Relaxed structures from a DFT study of an O vacancy in amorphous In2O3

They can include metastable forms and reference structures, such as a clean host or a free molecule. Learned potentials proposed many of the starting structures, and made any amorphous part.

A periodic cell (In72O107, charge +2), relaxed in r2SCAN:
179
Lattice="13.4625 0 0 0 13.4625 0 0 0 13.4625" pbc="T T T"
In 5.392 3.198 0.096
O 4.024 8.32 0.099
In 0.744 2.918 0.198
O 7.298 7.002 0.191
O 11.766 6.883 0.263
O 12.487 9.52 0.329
In 6.827 13.326 0.441
O 3.052 11.277 0.495
O 12.582 4.25 0.693
O 1.112 7.121 0.729
In 12.438 0.143 0.787
O 10.821 1.637 0.772
O 9.637 4.49 0.773
In 5.346 6.697 0.839
In 4.853 10.287 0.773
In 8.364 10.614 0.838
O 5.337 1.257 0.989
O 8.088 1.53 1.037
O 0.255 11.944 1.159
In 10.812 8.379 1.276
O 6.655 4.181 1.411
O 2.43 3.352 1.535
In 8.193 5.799 1.624
O 2.89 0.345 1.651
O 3.45 6.202 1.677
O 0.008 1.79 1.837
In 12.976 6.066 1.826
O 5.734 11.969 1.78
O 8.35 12.364 1.895
In 2.572 8.154 2.04
In 9.687 0.414 2.129
In 11.61 2.97 2.226
In 2.091 11.909 2.321
In 12.933 10.149 2.39
O 9.614 7.159 2.535
O 4.503 9.188 2.644
In 7.763 2.871 2.655
O 1.535 9.884 2.656
O 10.69 10.028 2.661
In 4.736 0.215 2.812
O 6.271 6.511 2.779
O 7.782 9.787 2.818
In 1.878 1.778 2.913
O 12.651 7.987 2.855
In 2.726 4.789 3.017
O 11.447 13.083 2.958
O 9.703 2.195 3.311
O 11.792 4.777 3.333
O 0.845 5.614 3.367
O 8.344 4.808 3.565
In 6.305 8.426 3.551
In 7.13 11.693 3.678
O 1.255 13.4 3.722
O 3.615 11.86 3.814
O 6.476 0.199 3.902
O 6.274 2.963 4.044
In 9.473 8.674 4.092
O 12.391 2.181 4.236
O 2.418 7.753 4.222
O 3.643 1.345 4.322
In 10.118 5.569 4.275
In 10.704 11.475 4.271
O 1.82 3.344 4.433
In 6.376 5.025 4.418
O 12.825 11.253 4.427
O 4.202 4.902 4.515
In 0.306 7.449 4.533
In 12.896 0.072 4.641
In 3.805 9.85 4.635
O 8.903 12.423 4.686
In 13.347 4.122 4.82
O 7.752 7.898 4.984
O 5.917 10.619 5.154
In 10.579 2.097 5.297
O 10.628 7.247 5.251
O 5.03 8.1 5.314
In 2.782 13.098 5.28
In 6.586 1.532 5.483
In 3.626 6.606 5.629
O 10.214 9.96 5.614
In 3.404 3.015 5.826
O 10.328 4.136 5.892
O 13.366 5.928 5.974
O 8.651 1.775 6.136
O 11.327 0.204 6.176
O 13.18 8.704 6.182
O 2.443 10.296 6.157
In 0.353 10.716 6.266
O 0.943 12.782 6.316
O 6.921 4.627 6.463
In 6.771 8.843 6.541
O 12.766 3.328 6.705
In 8.813 13.061 6.651
O 5.146 2.324 6.828
In 11.104 8.491 6.833
O 3.971 12.84 7.021
O 6.747 13.432 6.973
O 2.192 1.851 7.112
In 8.683 3.824 7.223
O 3.823 4.912 7.154
O 2.631 7.401 7.224
In 5.766 11.545 7.235
O 7.67 10.591 7.435
In 11.674 4.949 7.54
In 0.543 7.191 7.642
O 4.995 9.692 7.838
In 5.556 4.1 8.037
In 2.934 9.432 8.063
O 12.732 11.099 8.102
In 2.055 13.269 8.096
In 0.568 2.658 8.17
O 12.009 6.933 8.217
O 6.891 7.576 8.169
In 5.184 0.695 8.333
O 9.704 5.357 8.261
O 9.756 12.415 8.309
In 11.773 12.955 8.255
O 10.026 8.694 8.611
O 0.179 0.537 8.812
O 9.051 2.512 8.833
O 1.148 5.454 8.774
In 3.112 6.062 8.908
O 1.104 8.797 8.856
In 9.067 10.494 9.023
In 8.28 6.516 9.239
O 2.254 11.356 9.161
O 12.32 3.709 9.32
O 7.103 4.691 9.425
O 5.667 12.287 9.421
O 5.657 2.336 9.509
O 3.413 0.641 9.55
In 5.797 8.721 9.591
O 3.856 7.868 9.663
O 4.254 4.608 9.932
In 0.273 10.341 9.875
In 10.746 2.53 10.05
O 1.421 2.828 10.063
In 11.184 7.527 10.061
O 11.414 0.55 10.245
In 7.56 2.641 10.289
In 3.467 2.62 10.403
O 7.533 9.741 10.425
In 3.774 12.119 10.498
In 0.401 4.749 10.564
O 10.115 11.176 10.732
In 0.161 0.37 10.896
O 6.54 7.176 10.911
O 9.377 7.044 10.987
O 12.291 9.017 11.004
O 4.603 10.152 11.012
In 5.91 5.24 11.178
O 12.442 6.156 11.268
O 13.166 11.769 11.348
In 6.504 11.308 11.387
O 8.86 1.431 11.457
O 1.927 6.883 11.541
In 9.827 13.061 11.545
O 10.297 3.726 11.644
In 3.226 8.574 11.564
O 1.415 9.585 11.799
O 2.217 12.975 11.791
O 6.947 3.553 12.082
In 7.965 8.268 12.103
O 1.41 4.291 12.332
In 11.388 10.546 12.274
O 5.2 12.729 12.294
O 3.874 2.297 12.379
In 0.058 7.88 12.436
O 8.025 12.254 12.546
O 13.441 1.237 12.684
In 11.147 5.179 12.769
In 1.258 11.357 12.832
O 4.651 5.225 12.896
In 9.13 2.756 13.119
In 3.644 0.365 13.178
In 2.546 5.758 13.187
O 9.58 9.307 13.238
O 6.68 9.909 13.204
O 10.954 12.423 13.237

A periodic cell (In72O107, charge +2), relaxed in HSE06:
179
Lattice="13.4625 0 0 0 13.4625 0 0 0 13.4625" pbc="T T T"
In 5.409 3.206 0.071
O 4.023 8.323 0.109
In 0.719 2.924 0.211
O 7.278 7.024 0.197
O 11.763 6.874 0.293
O 12.448 9.514 0.325
In 6.834 13.332 0.445
O 3.046 11.252 0.519
O 9.597 4.506 0.716
O 1.098 7.133 0.749
In 12.451 0.132 0.779
O 10.848 1.624 0.834
O 12.571 4.238 0.76
In 5.33 6.69 0.832
In 4.843 10.287 0.799
In 8.311 10.601 0.843
O 5.354 1.264 0.974
O 8.117 1.526 1.037
O 0.256 11.934 1.144
In 10.778 8.383 1.245
O 6.65 4.18 1.405
O 2.394 3.346 1.549
O 2.909 0.335 1.645
In 8.185 5.807 1.603
O 3.435 6.197 1.671
O 0.019 1.761 1.837
O 5.74 11.979 1.773
In 12.969 6.077 1.853
O 8.36 12.357 1.884
In 2.574 8.155 2.045
In 9.688 0.401 2.161
In 11.662 2.929 2.296
In 2.082 11.904 2.322
In 12.931 10.11 2.384
O 9.598 7.171 2.509
In 7.789 2.889 2.623
O 1.522 9.879 2.635
O 4.503 9.195 2.662
O 10.706 9.999 2.665
In 4.74 0.213 2.801
O 6.258 6.5 2.775
O 7.742 9.795 2.806
In 1.889 1.769 2.909
O 12.664 7.977 2.887
In 2.713 4.789 3.015
O 11.434 13.068 2.98
O 9.699 2.18 3.326
O 11.788 4.755 3.368
O 0.836 5.59 3.366
O 8.345 4.819 3.543
In 6.3 8.405 3.544
In 7.131 11.686 3.68
O 1.256 13.4 3.715
O 3.601 11.861 3.813
O 6.446 0.164 3.929
O 6.323 2.931 4.027
In 9.481 8.637 4.082
O 2.421 7.719 4.201
O 3.636 1.341 4.304
O 12.392 2.172 4.271
In 10.116 5.513 4.303
In 10.712 11.443 4.264
O 1.825 3.34 4.434
In 6.365 4.981 4.389
O 12.826 11.25 4.437
O 4.203 4.913 4.497
In 0.338 7.451 4.537
In 12.905 0.054 4.638
In 3.847 9.882 4.65
O 8.909 12.384 4.697
In 13.363 4.136 4.842
O 7.741 7.96 4.981
O 5.912 10.648 5.186
In 10.561 2.044 5.307
O 10.568 7.2 5.27
O 5.029 8.121 5.312
In 2.789 13.108 5.271
In 6.606 1.518 5.48
In 3.639 6.619 5.611
O 10.225 9.92 5.581
In 3.392 3.002 5.823
O 10.332 4.077 5.912
O 13.399 5.956 5.964
O 2.447 10.261 6.146
O 11.388 0.213 6.181
O 8.654 1.718 6.167
O 13.174 8.71 6.178
In 0.366 10.714 6.266
O 0.976 12.771 6.311
O 6.933 4.589 6.436
In 6.777 8.896 6.533
O 12.821 3.39 6.734
In 8.745 12.959 6.667
O 5.142 2.318 6.796
In 11.108 8.465 6.807
O 3.954 12.848 7.019
O 6.719 13.431 6.98
O 2.188 1.852 7.112
O 3.842 4.914 7.135
In 8.684 3.803 7.222
O 2.639 7.394 7.209
In 5.736 11.557 7.268
O 7.677 10.656 7.435
In 11.665 4.938 7.572
In 0.541 7.203 7.636
O 4.995 9.695 7.846
In 5.561 4.086 8.009
In 2.94 9.423 8.05
O 12.787 11.143 8.108
In 2.048 13.269 8.098
In 0.587 2.662 8.185
O 9.686 5.361 8.229
O 12.006 6.918 8.214
O 6.942 7.653 8.169
In 11.784 12.96 8.227
In 5.163 0.706 8.321
O 9.784 12.39 8.283
O 10.105 8.758 8.597
O 0.191 0.558 8.843
O 1.151 5.53 8.809
O 1.108 8.821 8.822
O 9.051 2.56 8.874
In 3.124 6.059 8.873
In 9.07 10.491 9.032
In 8.262 6.503 9.214
O 2.265 11.367 9.161
O 12.321 3.71 9.326
O 7.077 4.712 9.397
O 5.639 12.302 9.415
O 3.407 0.661 9.544
O 5.674 2.34 9.472
In 5.788 8.721 9.593
O 3.854 7.855 9.669
O 4.249 4.609 9.906
In 0.295 10.343 9.871
In 10.761 2.526 10.046
O 1.467 2.932 10.031
In 11.189 7.549 10.053
O 11.395 0.542 10.224
In 7.548 2.66 10.302
In 3.478 2.629 10.397
O 7.514 9.758 10.427
In 3.767 12.132 10.496
In 0.398 4.782 10.565
O 10.092 11.18 10.749
In 0.1 0.333 10.91
O 9.354 7.091 10.922
O 6.523 7.178 10.905
O 12.302 9.023 11.007
O 4.589 10.153 10.999
In 5.867 5.257 11.151
O 12.423 6.167 11.282
O 13.181 11.751 11.348
In 6.474 11.301 11.402
O 8.854 1.444 11.473
In 9.798 13.06 11.539
O 1.916 6.914 11.583
In 3.226 8.579 11.57
O 10.447 3.64 11.71
O 1.421 9.595 11.802
O 2.228 12.972 11.806
O 6.881 3.591 12.031
In 7.948 8.263 12.087
In 11.397 10.562 12.26
O 5.177 12.729 12.283
O 3.882 2.305 12.369
O 1.339 4.33 12.369
In 0.059 7.891 12.45
O 7.994 12.27 12.535
O 13.442 1.239 12.679
In 11.188 5.161 12.808
In 1.285 11.36 12.833
O 4.63 5.237 12.89
In 3.653 0.383 13.172
In 9.252 2.698 13.15
In 2.525 5.769 13.198
O 9.536 9.314 13.24
O 6.646 9.925 13.202
O 10.98 12.45 13.189

A periodic cell (In72O107, charge +2), relaxed in r2SCAN:
179
Lattice="13.4625 0 0 0 13.4625 0 0 0 13.4625" pbc="T T T"
In 2.36 5.207 0.048
O 11.95 6.779 0.091
O 4.331 8.578 0.077
O 7.279 7.228 0.245
O 12.653 9.491 0.198
In 5.154 3.289 0.278
In 4.97 10.574 0.549
In 6.981 13.422 0.478
In 5.334 6.75 0.72
O 2.798 10.708 0.833
O 5.377 1.241 0.88
In 12.306 13.387 0.87
O 10.928 1.514 1.076
O 11.715 4.128 1.086
In 8.676 10.468 1.054
O 8.275 1.593 1.167
In 10.984 8.285 1.163
O 0.257 11.855 1.248
O 6.675 4.203 1.44
O 3.264 3.6 1.506
In 8.158 5.823 1.515
O 3.42 6.561 1.485
O 2.907 0.301 1.555
O 0.119 2.082 1.784
O 1.089 5.29 1.799
O 5.763 12.077 1.803
O 8.403 12.368 1.751
In 12.618 5.825 1.913
In 2.904 8.555 1.929
O 9.672 7.138 2.319
In 12.881 10.169 2.362
In 2.043 11.973 2.442
In 9.619 0.395 2.51
O 10.657 10.021 2.497
In 2.041 2.064 2.593
In 11.761 2.735 2.716
In 7.766 2.897 2.694
O 6.253 6.517 2.729
O 12.669 7.857 2.671
O 4.619 9.5 2.732
In 4.747 0.314 2.761
O 7.797 9.768 2.883
O 11.514 13.028 2.929
In 2.847 5.201 2.995
O 1.407 9.667 2.971
O 8.452 4.838 3.474
In 6.24 8.408 3.522
O 1.285 0.184 3.63
O 9.799 2.202 3.607
In 7.077 11.732 3.598
O 12 4.743 3.69
O 6.533 0.307 3.828
O 2.588 7.302 3.852
In 9.402 8.523 3.95
O 3.569 12.097 3.898
O 3.676 1.583 4.133
O 6.388 3.045 4.155
O 1.902 3.635 4.196
In 0.604 7.9 4.253
O 12.883 11.158 4.358
In 10.759 11.46 4.379
O 4.336 4.999 4.53
In 6.484 5.115 4.451
In 10.15 5.302 4.498
O 8.881 12.449 4.513
O 12.535 2.127 4.643
In 12.992 13.429 4.639
In 3.984 10.169 4.723
O 7.674 7.779 4.949
In 0.092 4.2 5.015
O 10.519 7.142 5.152
O 5.984 10.756 5.199
In 2.712 0.065 5.29
O 4.998 8.234 5.318
In 6.633 1.538 5.519
O 0.687 6.194 5.47
O 10.078 9.848 5.458
In 3.637 6.665 5.613
In 3.427 3.156 5.705
In 10.71 1.861 5.754
O 11.232 13.129 5.84
O 13.086 8.72 5.947
O 2.412 10.053 6.049
O 10.383 3.996 6.148
O 8.653 1.653 6.296
In 0.362 10.646 6.344
O 0.961 12.693 6.268
O 6.984 4.598 6.521
In 6.794 8.807 6.54
In 8.711 12.854 6.586
O 2.079 1.736 6.747
In 11.07 8.441 6.65
O 5.085 2.283 6.79
O 13.347 4.105 7.009
O 3.927 12.811 6.98
O 6.687 13.376 6.955
O 3.797 4.846 7.122
O 2.735 7.373 7.275
In 5.739 11.512 7.306
In 8.646 3.715 7.412
In 0.567 7.133 7.39
O 7.686 10.603 7.38
O 11.719 1.661 7.656
In 11.559 4.835 7.786
O 11.996 6.896 7.92
O 4.984 9.647 7.871
In 0.338 2.367 8.046
In 5.544 4.022 8.035
In 2.924 9.379 8.023
O 12.694 11.205 8.104
In 2.075 13.113 8.092
O 6.864 7.569 8.191
In 11.729 13.069 8.17
In 5.137 0.653 8.319
O 9.723 12.392 8.266
O 9.64 5.346 8.438
O 0.905 8.992 8.369
O 10.038 8.73 8.464
In 3.086 5.953 8.855
O 0.349 0.388 8.988
In 9.068 10.495 8.997
O 8.984 2.51 9.059
O 1.09 6.038 9.149
O 2.286 11.237 9.146
In 8.15 6.45 9.349
O 12.252 3.668 9.394
O 5.659 2.257 9.489
O 7.053 4.62 9.461
O 5.615 12.244 9.461
O 3.38 0.541 9.574
In 5.722 8.64 9.644
O 1.544 3.075 9.658
In 11.173 7.556 9.787
O 3.791 7.704 9.833
In 0.258 10.312 9.788
O 4.236 4.545 9.868
In 10.795 2.364 10.104
O 11.418 0.369 10.335
In 3.437 2.567 10.317
O 7.517 9.683 10.379
In 7.494 2.577 10.507
In 0.315 4.66 10.457
In 3.718 11.953 10.556
O 12.233 9.016 10.842
O 9.907 11.149 10.801
O 6.619 7.087 10.919
In 0.087 0.121 11.003
O 12.337 6.22 11
O 9.496 6.979 11.027
O 4.652 10.024 11.01
In 5.786 5.177 11.182
In 6.555 11.343 11.31
O 13.129 11.577 11.424
O 9.175 1.71 11.598
O 1.448 9.51 11.571
In 9.775 13.093 11.568
In 3.238 8.431 11.721
O 2.156 12.764 11.895
O 11.289 3.425 11.978
O 6.568 3.469 12.091
In 7.984 8.352 12.098
O 7.72 12.885 12.085
In 13.405 7.833 12.233
In 11.339 10.491 12.174
O 3.731 2.317 12.318
In 10.783 5.506 12.293
O 0.931 4.171 12.38
O 1.822 6.989 12.475
O 4.902 12.286 12.495
O 13.26 0.995 12.775
O 4.515 5.28 12.867
In 1.202 11.103 12.907
In 3.614 0.424 13.078
O 9.711 9.228 13.182
O 6.986 10.182 13.19
O 10.823 12.267 13.252
In 9.665 2.757 13.361
In 13.034 2.976 13.353
O 9.2 4.792 13.434

A periodic cell (In72O107, charge +2), relaxed in r2SCAN:
179
Lattice="13.4625 0 0 0 13.4625 0 0 0 13.4625" pbc="T T T"
In 5.438 3.241 0.099
In 2.487 5.451 0.062
O 11.802 6.85 0.13
In 0.529 2.959 0.232
O 7.358 7.021 0.198
O 4.178 8.329 0.154
O 12.537 9.49 0.22
In 6.892 13.395 0.423
O 9.555 4.633 0.481
O 2.971 10.909 0.583
In 12.448 0.07 0.842
In 5.443 6.622 0.838
In 4.965 10.314 0.76
In 8.459 10.649 0.826
O 10.881 1.591 0.886
O 12.392 4.129 0.891
O 5.365 1.3 0.966
O 8.181 1.571 1.081
In 10.847 8.364 1.201
O 0.29 11.871 1.152
O 2.291 3.553 1.469
O 6.666 4.205 1.47
O 2.929 0.262 1.58
In 8.24 5.788 1.63
O 1.24 6.335 1.738
O 5.767 12.011 1.744
O 3.682 6.21 1.814
O 0.027 1.722 1.935
In 12.681 5.962 1.858
O 8.355 12.397 1.878
In 2.831 8.187 1.958
In 9.708 0.391 2.252
In 12.853 10.216 2.323
In 2.113 11.781 2.323
In 11.693 2.824 2.473
O 9.704 7.116 2.474
O 4.675 9.252 2.642
O 1.412 9.662 2.646
O 10.679 10.067 2.586
In 7.831 2.857 2.682
In 4.752 0.2 2.782
In 1.965 1.755 2.812
O 6.401 6.488 2.813
O 12.528 7.95 2.757
O 7.819 9.778 2.769
O 11.542 13.033 2.901
In 2.454 5.028 3.089
O 9.81 2.158 3.453
O 11.928 4.759 3.509
O 8.41 4.755 3.565
In 6.39 8.391 3.569
In 7.115 11.655 3.628
O 1.331 13.332 3.65
O 3.648 11.794 3.772
O 6.44 0.144 3.939
O 6.297 2.907 4.018
In 9.559 8.654 4.001
In 0.6 7.889 4.17
O 2.714 7.962 4.154
O 3.624 1.307 4.284
O 1.783 3.308 4.256
In 6.306 4.963 4.349
In 10.131 5.448 4.395
O 12.905 11.123 4.396
In 10.776 11.532 4.381
O 12.473 2.154 4.546
O 4.131 4.855 4.487
O 1.106 5.885 4.625
O 8.859 12.347 4.639
In 13.011 13.457 4.605
In 3.91 9.807 4.655
In 13.422 4.094 4.925
O 7.864 7.987 5.001
O 10.652 7.178 5.222
O 5.929 10.614 5.2
In 2.79 13.007 5.251
O 5.138 8.021 5.359
In 6.561 1.508 5.496
In 10.649 1.886 5.627
In 3.599 6.585 5.587
O 10.241 9.923 5.564
In 3.323 3.002 5.759
O 11.281 13.219 5.835
O 10.409 4.05 6.017
O 13.234 8.564 5.993
O 2.486 10.36 6.105
O 8.61 1.708 6.177
O 0.936 12.754 6.301
O 6.889 4.582 6.409
In 0.358 10.657 6.36
In 6.821 8.871 6.547
In 8.659 12.814 6.639
In 11.103 8.478 6.743
O 5.057 2.312 6.8
O 13.37 4.407 6.921
O 1.966 1.874 6.963
O 3.938 12.873 7.026
O 6.672 13.425 6.987
O 3.777 4.919 7.139
In 8.617 3.749 7.212
O 2.652 7.454 7.201
In 5.697 11.554 7.249
O 7.699 10.712 7.399
In 0.575 7.273 7.581
O 11.626 1.815 7.651
In 11.508 4.954 7.69
O 4.99 9.697 7.878
In 5.518 4.078 8.001
O 12.017 6.98 8.036
In 2.934 9.525 8.034
In 0.28 2.582 8.062
O 12.639 11.229 8.069
In 11.744 13.147 8.093
In 2.041 13.349 8.079
O 6.888 7.663 8.211
O 9.571 5.379 8.268
O 9.75 12.475 8.297
In 5.171 0.716 8.362
O 0.928 9.149 8.4
O 9.999 8.724 8.539
In 3.146 6.086 8.843
O 0.238 0.496 8.948
O 8.901 2.534 8.888
In 9.087 10.549 9.02
O 2.278 11.406 9.137
O 1.157 6.122 9.219
O 12.291 3.83 9.33
In 8.179 6.504 9.299
O 7.01 4.728 9.405
O 5.642 12.29 9.44
O 5.629 2.372 9.498
O 3.389 0.684 9.557
In 5.738 8.738 9.649
In 10.769 2.452 9.773
O 1.46 3.097 9.765
O 3.77 7.87 9.795
In 0.255 10.47 9.8
O 4.207 4.644 9.91
In 11.163 7.616 9.912
O 11.363 0.544 10.372
In 3.394 2.678 10.361
In 7.509 2.672 10.386
O 7.541 9.743 10.406
In 0.335 4.762 10.517
In 3.763 12.113 10.508
O 10.061 11.2 10.746
O 6.585 7.173 10.905
O 12.261 9.093 10.869
In 13.457 0.323 10.969
O 12.35 6.256 11.106
O 9.469 6.943 11.056
O 4.619 10.146 11.072
In 5.802 5.271 11.156
In 6.521 11.318 11.393
O 13.152 11.748 11.405
O 10.475 3.573 11.547
O 8.674 1.392 11.619
O 1.413 9.623 11.565
In 9.79 13.093 11.57
In 3.214 8.571 11.72
O 2.281 12.903 11.857
O 6.853 3.676 12.061
In 7.966 8.302 12.119
In 11.383 10.577 12.222
O 3.869 2.381 12.341
O 1.24 4.301 12.32
In 13.373 7.919 12.314
O 5.21 12.709 12.343
In 10.759 5.446 12.371
O 1.824 7.117 12.433
O 8.039 12.236 12.567
O 0.053 1.157 12.777
In 1.293 11.283 12.811
O 4.588 5.22 12.915
In 3.679 0.467 13.115
In 9.425 2.677 13.145
O 9.627 9.308 13.187
O 6.769 9.915 13.187
O 10.948 12.399 13.251

A periodic cell (In72O107, charge +2), relaxed in HSE06:
179
Lattice="13.4625 0 0 0 13.4625 0 0 0 13.4625" pbc="T T T"
In 5.426 3.255 0.014
In 2.415 5.465 0.126
O 11.866 6.842 0.147
O 4.304 8.429 0.114
In 0.47 2.979 0.236
O 12.504 9.527 0.216
O 9.487 4.766 0.322
O 7.324 7.206 0.318
In 7.005 13.39 0.493
In 5.005 10.466 0.629
O 2.914 10.772 0.667
In 12.482 0.067 0.816
In 5.406 6.647 0.806
O 5.428 1.27 0.868
O 8.3 1.607 1.043
O 10.972 1.592 0.964
O 12.354 4.071 1.036
In 8.583 10.465 1.099
O 0.293 11.866 1.139
In 10.89 8.333 1.195
O 6.674 4.191 1.4
O 2.317 3.54 1.461
O 2.98 0.239 1.562
In 8.207 5.821 1.596
O 3.611 6.365 1.782
O 5.811 12.058 1.781
O 8.431 12.377 1.774
O 0.073 1.695 1.932
In 12.629 5.93 1.906
O 1.167 6.151 1.855
In 2.928 8.386 1.907
In 9.736 0.405 2.245
In 12.841 10.208 2.299
In 2.105 11.791 2.331
O 9.694 7.139 2.451
O 10.595 10.062 2.513
In 11.767 2.771 2.598
In 7.859 2.878 2.619
O 4.744 9.343 2.628
O 1.384 9.662 2.672
In 4.776 0.247 2.752
In 1.994 1.771 2.774
O 6.356 6.443 2.811
O 12.543 7.963 2.786
O 7.782 9.78 2.908
O 11.537 13.014 2.879
In 2.489 5.048 3.092
O 9.822 2.14 3.476
O 8.43 4.766 3.499
O 11.947 4.777 3.605
In 6.341 8.331 3.581
O 1.334 13.344 3.619
In 7.038 11.652 3.689
O 3.635 11.797 3.777
O 6.423 0.151 3.948
O 6.35 2.873 3.968
In 9.536 8.601 4.027
O 2.754 8.013 4.128
O 3.606 1.324 4.239
O 1.785 3.327 4.248
In 0.657 7.891 4.163
In 6.285 4.912 4.316
O 12.872 11.12 4.317
In 10.116 5.409 4.426
In 10.746 11.541 4.361
O 4.136 4.897 4.461
In 13.008 0.018 4.552
O 12.486 2.156 4.573
In 3.92 9.825 4.641
O 8.817 12.297 4.646
O 1.226 5.936 4.772
In 0.013 4.149 4.954
O 7.825 7.969 5.008
O 10.619 7.144 5.248
In 2.807 13.039 5.218
O 5.882 10.625 5.26
O 5.112 8.029 5.375
In 6.574 1.518 5.502
O 10.308 9.883 5.493
In 3.547 6.601 5.59
In 10.649 1.864 5.666
In 3.27 3.011 5.778
O 11.298 13.177 5.774
O 10.358 4.022 6.029
O 13.321 8.578 6.043
O 2.414 10.336 6.046
O 8.609 1.648 6.23
In 0.319 10.723 6.216
O 0.95 12.791 6.234
O 6.856 4.466 6.356
In 6.796 8.848 6.556
In 8.618 12.814 6.639
O 4.988 2.245 6.723
In 11.167 8.48 6.713
O 13.277 4.352 6.925
O 1.929 1.935 7.044
O 3.898 12.838 7.024
O 6.628 13.369 6.964
O 3.78 4.874 7.094
In 8.597 3.799 7.218
O 2.719 7.431 7.308
In 5.671 11.505 7.301
O 7.662 10.685 7.428
O 11.66 1.724 7.586
In 11.441 4.989 7.676
In 0.62 7.255 7.666
In 2.861 9.609 7.942
O 4.908 9.652 7.939
In 5.493 3.96 7.969
O 12.048 6.99 8.025
O 12.703 11.153 7.996
In 0.153 2.533 8.06
In 11.76 13.099 8.054
In 2.031 13.376 8.052
O 9.505 5.53 8.156
O 6.914 7.713 8.241
O 9.779 12.421 8.233
In 5.146 0.68 8.348
O 10.108 8.832 8.503
O 1.088 8.945 8.739
In 3.137 5.937 8.84
O 0.211 0.372 8.911
O 9.008 2.801 8.956
In 9.074 10.551 9.027
O 2.237 11.423 9.084
O 1.151 5.867 9.152
O 5.935 2.275 9.269
O 12.161 3.852 9.274
In 8.145 6.497 9.346
O 6.86 4.828 9.355
O 3.387 0.699 9.547
O 5.567 12.259 9.469
In 5.721 8.647 9.688
O 4.084 4.337 9.831
In 0.269 10.484 9.79
In 11.194 7.696 9.874
In 10.747 2.494 10
O 1.108 2.812 9.983
O 4.111 7.203 10.222
O 11.382 0.543 10.333
In 3.103 2.589 10.44
In 7.536 2.814 10.388
O 7.506 9.768 10.414
In 3.705 11.984 10.508
In 0.173 4.691 10.55
O 9.949 11.247 10.798
In 13.461 0.368 10.941
O 12.241 9.169 10.883
O 4.515 9.963 10.911
In 5.543 5.399 11.033
O 9.546 6.976 11.027
O 6.742 7.154 10.953
O 12.405 6.374 11.074
In 6.56 11.396 11.323
O 13.172 11.767 11.389
O 9.076 1.764 11.488
In 9.78 13.193 11.533
O 1.444 9.617 11.58
In 3.217 8.472 11.736
O 11.056 3.637 11.77
O 2.284 12.869 11.85
O 6.662 3.8 11.922
In 7.96 8.388 12.156
In 11.366 10.648 12.203
O 7.792 12.829 12.153
O 3.855 2.286 12.318
O 1.184 4.343 12.338
In 10.757 5.601 12.303
In 13.375 7.991 12.31
O 4.966 12.261 12.45
O 1.795 7.226 12.666
O 0.059 1.164 12.768
In 1.302 11.268 12.813
O 4.508 5.243 12.921
In 3.726 0.388 13.094
In 9.736 2.774 13.211
O 9.647 9.29 13.21
O 6.935 10.141 13.2
O 10.934 12.474 13.198
